Relaxed structures: R-3m B(11-20) on P3121 GeO2(01-11)

2 cells of B(11-20) on 2 of GeO2(01-11), with [1-10-1] along [2-1-10]; the film is strained by +1.8% and −3.1% in the plane and −0.1% along its normal. The learned potential PET-MAD placed the film on the substrate, for up to three pairs of terminations. DFT then relaxed up to 6 Å on each side of the interface, with the rest of the substrate held and the rest of the film rigid, and the same atoms of each slab alone.

The interface (B168Ge36O72), relaxed in r2SCAN+rVV10:
276
Lattice="4.9275 0 0 0 14.1621 0 0 0 51.84" pbc="T T F"
O 1.923 3.822 6.716
O 4.386 10.903 6.716
Ge 1.347 3.501 8.232
Ge 3.811 10.582 8.232
O 4.547 3.68 8.586
O 2.083 10.761 8.586
O 1.713 1.775 8.775
O 4.177 8.856 8.775
O 2.029 4.395 9.649
O 4.493 11.476 9.649
Ge 3.739 4.542 9.829
Ge 1.275 11.623 9.829
Ge 1.084 0.762 9.95
O 4.21 6.26 9.96
Ge 3.548 7.843 9.95
O 1.747 13.341 9.96
O 4.343 1.021 10.366
O 1.88 8.102 10.366
O 4.205 3.881 11.412
O 1.742 10.962 11.412
O 1.928 1.11 11.819
O 4.392 8.191 11.819
Ge 3.634 0.478 11.852
Ge 1.17 7.559 11.852
O 1.386 5.869 11.992
O 3.85 12.95 11.992
Ge 0.244 4.695 12.591
Ge 2.708 11.776 12.591
O 4.369 1.251 13.227
O 1.905 8.332 13.227
Ge 1.1 1.782 13.334
O 1.296 3.524 13.343
Ge 3.564 8.863 13.334
O 3.76 10.605 13.343
O 4.19 5.61 13.706
O 1.726 12.691 13.706
O 1.726 1.236 14.868
O 4.19 8.317 14.868
O 3.76 3.322 15.231
Ge 3.564 5.064 15.24
O 1.296 10.403 15.231
Ge 1.1 12.145 15.24
O 1.905 5.595 15.348
O 4.369 12.675 15.348
Ge 2.727 2.137 15.99
Ge 0.264 9.218 15.99
O 4.369 5.761 16.632
O 1.905 12.842 16.632
O 3.76 0.952 16.749
Ge 1.1 6.292 16.74
O 1.296 8.033 16.749
Ge 3.564 13.373 16.74
O 1.726 3.039 17.111
O 4.19 10.12 17.111
O 1.726 5.745 18.274
O 4.19 12.826 18.274
O 1.296 0.75 18.637
Ge 1.1 2.492 18.645
O 3.76 7.831 18.637
Ge 3.564 9.573 18.645
O 4.369 3.023 18.753
O 1.905 10.104 18.753
Ge 2.727 6.647 19.395
Ge 0.264 13.727 19.395
O 1.905 3.189 20.038
O 4.369 10.27 20.038
Ge 3.564 3.72 20.145
Ge 1.1 10.801 20.145
O 3.76 5.462 20.154
O 1.296 12.543 20.154
O 4.19 0.467 20.517
O 1.726 7.548 20.517
O 4.19 3.173 21.679
O 1.726 10.254 21.679
O 1.296 5.26 22.042
O 3.76 12.341 22.042
Ge 1.1 7.001 22.051
Ge 3.564 14.082 22.051
O 1.905 0.451 22.158
O 4.369 7.532 22.158
Ge 0.207 4.108 22.831
Ge 2.836 11.07 22.772
O 4.368 0.667 23.411
O 1.9 7.733 23.419
Ge 1.104 1.189 23.542
O 3.87 9.881 23.489
O 1.254 2.938 23.581
Ge 3.577 8.167 23.558
O 4.064 4.856 24.035
O 2.078 11.867 24.12
O 4.588 12.127 24.777
O 4.314 7.547 24.963
O 1.727 0.737 25.094
Ge 1.093 11.406 25.483
Ge 3.342 4.429 25.567
O 3.464 2.722 25.915
O 1.714 4.836 25.904
O 1.17 9.762 25.932
Ge 3.758 12.807 26.109
O 1.587 7.193 26.43
Ge 0.197 8.269 26.352
O 4.217 0.271 26.538
Ge 2.067 1.72 26.538
O 1.981 12.661 26.552
O 4.308 5.11 27.057
Ge 0.834 3.866 27.196
O 4.373 11.797 27.444
B 2.276 7.014 27.624
B 3.759 0.172 27.918
B 3.878 7.883 27.881
B 2.22 13.228 27.969
B 3.777 6.08 28.09
B 2.259 0.814 28.346
B 3.759 12.619 28.504
B 2.465 8.347 28.643
O 1.69 4.336 28.838
B 2.32 5.657 28.964
B 1.42 7.115 29.203
B 4.708 7.137 29.216
B 3.743 1.362 29.293
B 1.31 13.829 29.27
B 4.626 13.943 29.319
B 2.229 12.253 29.412
B 3.854 8.713 29.464
B 3.814 5.794 29.91
B 2.165 0.977 30.068
B 4.615 2.728 30.179
B 1.155 3.785 30.174
B 2.284 8.179 30.242
B 1.302 11.011 30.25
B 3.759 12.746 30.194
B 4.738 9.933 30.279
B 2.293 6.422 30.604
B 3.688 0.294 30.709
B 4.603 4.525 30.701
B 3.778 7.421 30.743
B 2.243 13.446 30.733
B 1.27 2.15 30.794
B 1.335 9.337 30.885
B 4.688 11.606 30.865
B 2.143 3.418 31.643
B 1.222 4.912 31.586
B 4.71 1.827 31.709
B 3.772 3.313 31.656
B 4.784 8.952 31.745
B 3.818 10.406 31.732
B 2.192 10.536 31.738
B 1.236 11.995 31.733
B 1.306 2.196 32.549
B 4.643 4.579 32.495
B 1.332 9.308 32.608
B 4.666 11.645 32.592
B 3.719 0.358 32.688
B 2.263 6.423 32.697
B 3.732 7.434 32.689
B 2.254 13.497 32.694
B 4.721 2.883 33.143
B 1.258 3.896 33.142
B 4.721 9.964 33.143
B 1.258 10.977 33.142
B 2.199 1.023 33.274
B 3.779 5.75 33.277
B 2.199 8.104 33.274
B 3.779 12.831 33.277
B 3.715 1.405 34.138
B 2.26 5.374 34.139
B 1.338 6.873 34.14
B 4.638 6.985 34.14
B 3.715 8.486 34.138
B 2.26 12.455 34.139
B 1.338 13.954 34.14
B 4.638 14.066 34.14
B 2.198 1.023 35.004
B 3.778 5.751 35.005
B 2.198 8.104 35.004
B 3.778 12.832 35.005
B 4.72 2.885 35.135
B 1.259 3.894 35.136
B 4.72 9.966 35.135
B 1.259 10.975 35.136
B 3.722 0.355 35.588
B 2.257 6.424 35.589
B 3.722 7.437 35.588
B 2.257 13.505 35.589
B 1.315 2.21 35.723
B 4.662 4.564 35.72
B 1.315 9.291 35.723
B 4.662 11.645 35.72
B 4.724 1.834 36.585
B 3.801 3.333 36.586
B 2.175 3.444 36.586
B 1.251 4.945 36.583
B 4.724 8.915 36.585
B 3.801 10.414 36.586
B 2.175 10.525 36.586
B 1.251 12.026 36.583
B 1.314 2.211 37.45
B 4.662 4.564 37.45
B 1.314 9.292 37.45
B 4.662 11.645 37.45
B 3.723 0.354 37.582
B 2.257 6.425 37.581
B 3.723 7.435 37.582
B 2.257 13.506 37.581
B 4.721 2.883 38.035
B 1.258 3.896 38.034
B 4.721 9.964 38.035
B 1.258 10.977 38.034
B 2.199 1.023 38.165
B 3.779 5.75 38.168
B 2.199 8.104 38.165
B 3.779 12.831 38.168
B 3.715 1.405 39.029
B 2.26 5.374 39.031
B 1.338 6.873 39.032
B 4.638 6.985 39.031
B 3.715 8.486 39.029
B 2.26 12.455 39.031
B 1.338 13.954 39.032
B 4.638 14.066 39.031
B 2.198 1.023 39.896
B 3.778 5.751 39.896
B 2.198 8.104 39.896
B 3.778 12.832 39.896
B 4.72 2.885 40.026
B 1.259 3.894 40.028
B 4.72 9.966 40.026
B 1.259 10.975 40.028
B 3.722 0.355 40.48
B 2.257 6.424 40.48
B 3.722 7.437 40.48
B 2.257 13.505 40.48
B 1.329 2.218 40.606
B 4.648 4.557 40.606
B 1.329 9.299 40.606
B 4.648 11.638 40.606
B 4.754 1.859 41.462
B 3.809 3.312 41.469
B 2.168 3.463 41.47
B 1.22 4.917 41.463
B 4.754 8.94 41.462
B 3.809 10.393 41.469
B 2.168 10.544 41.47
B 1.22 11.998 41.463
B 3.729 0.359 42.404
B 1.305 2.266 42.351
B 4.672 4.508 42.353
B 2.243 6.421 42.403
B 3.729 7.44 42.404
B 1.305 9.347 42.351
B 4.672 11.589 42.353
B 2.243 13.502 42.403
B 2.217 1.049 42.963
B 4.675 2.811 42.975
B 1.302 3.963 42.976
B 3.76 5.726 42.964
B 2.217 8.13 42.963
B 4.675 9.892 42.975
B 1.302 11.044 42.976
B 3.76 12.807 42.964
B 3.794 1.513 43.807
B 2.178 5.264 43.802
B 1.317 6.871 43.83
B 4.654 6.988 43.833
B 3.794 8.594 43.807
B 2.178 12.345 43.802
B 1.317 13.952 43.83
B 4.654 14.069 43.833
B 2.314 0.943 44.637
B 3.659 5.835 44.634
B 2.314 8.024 44.637
B 3.659 12.916 44.634
B 3.683 0.301 45.175
B 2.288 6.474 45.171
B 3.683 7.383 45.175
B 2.288 13.555 45.171

The strained slab of R-3m B(11-20) alone (B168), relaxed in r2SCAN+rVV10:
168
Lattice="4.9275 0 0 0 14.1621 0 0 0 30.24" pbc="T T F"
B 3.602 0.249 6.477
B 2.221 6.436 6.477
B 3.603 7.33 6.477
B 2.22 13.517 6.477
B 2.249 0.888 7.019
B 3.574 5.797 7.018
B 2.25 7.969 7.019
B 3.573 12.878 7.018
B 1.242 6.821 7.832
B 4.583 6.945 7.832
B 1.24 13.902 7.832
B 4.581 14.026 7.832
B 3.704 1.472 7.869
B 2.119 5.213 7.868
B 3.705 8.553 7.869
B 2.117 12.294 7.868
B 2.129 1.004 8.67
B 4.604 2.777 8.722
B 1.219 3.909 8.722
B 3.694 5.681 8.67
B 2.13 8.085 8.67
B 4.604 9.858 8.722
B 1.218 10.989 8.722
B 3.692 12.762 8.67
B 3.642 0.317 9.266
B 1.227 2.201 9.339
B 4.595 4.485 9.339
B 2.181 6.368 9.266
B 3.643 7.397 9.266
B 1.227 9.281 9.339
B 4.595 11.566 9.339
B 2.179 13.449 9.266
B 4.674 1.823 10.231
B 3.727 3.28 10.22
B 2.095 3.405 10.22
B 1.148 4.863 10.23
B 4.674 8.904 10.231
B 3.727 10.361 10.22
B 2.095 10.486 10.22
B 1.148 11.944 10.23
B 1.246 2.166 11.091
B 4.576 4.519 11.091
B 1.246 9.247 11.091
B 4.576 11.6 11.091
B 3.642 0.308 11.227
B 2.18 6.375 11.227
B 3.642 7.389 11.227
B 2.18 13.457 11.227
B 4.643 2.837 11.676
B 1.18 3.85 11.676
B 4.643 9.918 11.676
B 1.18 10.931 11.676
B 2.121 0.978 11.807
B 3.701 5.705 11.81
B 2.121 8.059 11.807
B 3.701 12.786 11.81
B 3.637 1.359 12.671
B 2.182 5.328 12.673
B 1.26 6.827 12.673
B 4.561 6.939 12.673
B 3.637 8.44 12.671
B 2.182 12.409 12.673
B 1.26 13.909 12.673
B 4.561 14.02 12.673
B 2.12 0.977 13.538
B 3.7 5.705 13.538
B 2.12 8.058 13.538
B 3.7 12.786 13.538
B 4.642 2.839 13.668
B 1.181 3.848 13.67
B 4.642 9.92 13.668
B 1.181 10.929 13.67
B 3.644 0.31 14.122
B 2.179 6.378 14.122
B 3.644 7.391 14.122
B 2.179 13.459 14.122
B 1.237 2.164 14.256
B 4.584 4.518 14.253
B 1.237 9.245 14.256
B 4.584 11.599 14.253
B 4.646 1.788 15.118
B 3.723 3.287 15.119
B 2.097 3.398 15.119
B 1.173 4.9 15.117
B 4.646 8.869 15.118
B 3.723 10.368 15.119
B 2.097 10.479 15.119
B 1.173 11.981 15.117
B 1.236 2.165 15.984
B 4.584 4.518 15.983
B 1.236 9.246 15.984
B 4.584 11.599 15.983
B 3.645 0.308 16.116
B 2.179 6.38 16.114
B 3.645 7.389 16.116
B 2.179 13.46 16.114
B 4.643 2.837 16.568
B 1.18 3.85 16.567
B 4.643 9.918 16.568
B 1.18 10.931 16.567
B 2.121 0.978 16.699
B 3.701 5.705 16.702
B 2.121 8.059 16.699
B 3.701 12.786 16.702
B 3.637 1.359 17.563
B 2.182 5.328 17.564
B 1.26 6.827 17.565
B 4.561 6.939 17.565
B 3.637 8.44 17.563
B 2.182 12.409 17.564
B 1.26 13.909 17.565
B 4.561 14.02 17.565
B 2.12 0.977 18.429
B 3.7 5.705 18.429
B 2.12 8.058 18.429
B 3.7 12.786 18.429
B 4.642 2.839 18.56
B 1.181 3.848 18.561
B 4.642 9.92 18.56
B 1.181 10.929 18.561
B 3.644 0.31 19.013
B 2.179 6.378 19.014
B 3.644 7.391 19.013
B 2.179 13.459 19.014
B 1.251 2.172 19.139
B 4.57 4.511 19.139
B 1.251 9.253 19.139
B 4.57 11.592 19.139
B 4.676 1.813 19.996
B 3.731 3.266 20.003
B 2.09 3.417 20.003
B 1.143 4.871 19.997
B 4.676 8.894 19.996
B 3.731 10.347 20.003
B 2.09 10.498 20.003
B 1.143 11.952 19.997
B 3.652 0.313 20.938
B 1.227 2.22 20.885
B 4.594 4.462 20.887
B 2.166 6.376 20.937
B 3.652 7.394 20.938
B 1.227 9.301 20.885
B 4.594 11.543 20.887
B 2.166 13.457 20.937
B 2.139 1.003 21.496
B 4.597 2.765 21.508
B 1.224 3.918 21.509
B 3.682 5.68 21.497
B 2.139 8.084 21.496
B 4.597 9.846 21.508
B 1.224 10.999 21.509
B 3.682 12.761 21.497
B 3.716 1.467 22.341
B 2.1 5.218 22.335
B 3.716 8.549 22.341
B 2.1 12.299 22.335
B 1.239 6.825 22.363
B 4.576 6.942 22.367
B 1.239 13.906 22.363
B 4.576 14.023 22.367
B 2.236 0.897 23.17
B 3.581 5.789 23.168
B 2.236 7.978 23.17
B 3.581 12.87 23.168
B 3.606 0.256 23.708
B 2.21 6.428 23.705
B 3.606 7.337 23.708
B 2.21 13.509 23.705
